Relaxed surfaces of Ba2TeF2 (I4/mmm)

Miller indices refer to the conventional cell with roughly a = 4.4 Å, c = 14.2 Å. A slab's termination, or an adsorbate's site, needn't be the most stable one. Unless it was free, the lattice is the bulk crystal's, which may come from another functional.

A (103) slab (10 Ba, 10 F and 5 Te atoms), relaxed in r2SCAN+rVV10:
25
Lattice="4.3644 0 0 -2.1822 9.5287 0 0 0 30.0706" pbc="T T F"
F 2.182 2.388 7.95
Ba 0 9.341 8.571
Te 2.182 6.582 8.743
Ba 0 3.584 8.831
F 0 0.962 9.43
F 0 9.054 11.099
Ba 0 6.45 11.645
Te 2.182 3.505 11.809
Ba 0 0.592 12.096
F 2.182 7.552 12.686
F 0 6.041 14.264
Ba 0 3.47 14.803
Te 2.182 0.533 15.035
Ba 2.182 7.124 15.268
F 2.182 4.554 15.806
F 0 3.043 17.384
Ba 0 0.473 17.974
Te 0 7.09 18.261
Ba 2.182 4.145 18.425
F 2.182 1.541 18.971
F 0 0.104 20.641
Ba 2.182 7.011 21.24
Te 0 4.013 21.327
Ba 2.182 1.254 21.5
F 0 8.207 22.12

A (102) slab (12 Ba, 12 F and 6 Te atoms), relaxed in r2SCAN+rVV10:
30
Lattice="4.3644 0 0 0 16.3689 0 0 0 26.6081" pbc="T T F"
Ba 0 7.063 8.057
F 2.182 8.284 8.506
Te 2.182 4.52 8.74
F 2.182 0.424 8.783
Ba 0 1.75 9.461
Ba 2.182 14.417 9.879
F 0 7.569 10.505
Te 0 11.771 10.513
F 0 15.703 10.517
Ba 2.182 8.938 11.118
Ba 0 5.143 11.674
F 2.182 6.498 12.327
Te 2.182 2.336 12.427
F 2.182 14.647 12.402
Ba 0 15.924 13.199
Ba 2.182 12.198 13.409
Te 0 9.416 14.181
F 0 13.474 14.206
F 0 5.255 14.281
Ba 2.182 6.609 14.934
Ba 0 2.815 15.491
F 2.182 4.184 16.103
F 2.182 12.419 16.091
Te 2.182 16.351 16.095
Ba 0 13.705 16.729
Ba 2.182 10.003 17.147
F 0 11.328 17.825
Te 0 7.233 17.868
F 0 3.468 18.102
Ba 2.182 4.689 18.551

A (116) slab (12 Ba, 12 F and 6 Te atoms), relaxed in r2SCAN+rVV10:
30
Lattice="6.1722 0 0 0 11.5609 0 0 0 25.5626" pbc="T T F"
Ba 0 5.432 8.028
Te 0 1.902 8.172
F 1.437 7.522 8.189
F 4.735 7.522 8.189
Ba 0 9.651 8.55
Ba 3.086 2.667 9.677
F 1.613 4.992 9.903
F 4.559 4.992 9.903
Te 3.086 10.739 10.114
Ba 3.086 7.186 10.213
Ba 0 0.42 11.624
F 1.569 2.516 11.841
F 4.603 2.516 11.841
Te 0 8.281 11.853
Ba 0 4.612 12.042
Ba 3.086 9.503 13.52
F 1.517 0.038 13.721
F 4.655 0.038 13.721
Te 3.086 5.833 13.71
Ba 3.086 2.133 13.939
Ba 0 6.928 15.35
Te 0 3.376 15.449
F 1.473 9.123 15.659
F 4.7 9.123 15.659
Ba 0 11.448 15.885
Ba 3.086 4.464 17.012
Te 3.086 0.652 17.391
F 1.649 6.592 17.374
F 4.523 6.592 17.374
Ba 3.086 8.683 17.535

A (001) slab (8 Ba, 8 F and 4 Te atoms), relaxed in r2SCAN+rVV10:
20
Lattice="6.1722 0 0 0 6.1722 0 0 0 29.6473" pbc="T T F"
Te 0 0 8.401
Ba 3.086 0 9.918
Ba 0 3.086 9.918
F 1.633 1.633 11.372
F 4.539 1.633 11.372
F 1.633 4.539 11.372
F 4.539 4.539 11.372
Ba 0 0 12.66
Ba 3.086 3.086 13.015
Te 3.086 0 14.824
Te 0 3.086 14.824
Ba 0 0 16.633
Ba 3.086 3.086 16.987
F 1.453 1.453 18.276
F 4.719 1.453 18.276
F 1.453 4.719 18.276
F 4.719 4.719 18.276
Ba 3.086 0 19.73
Ba 0 3.086 19.73
Te 3.086 3.086 21.246
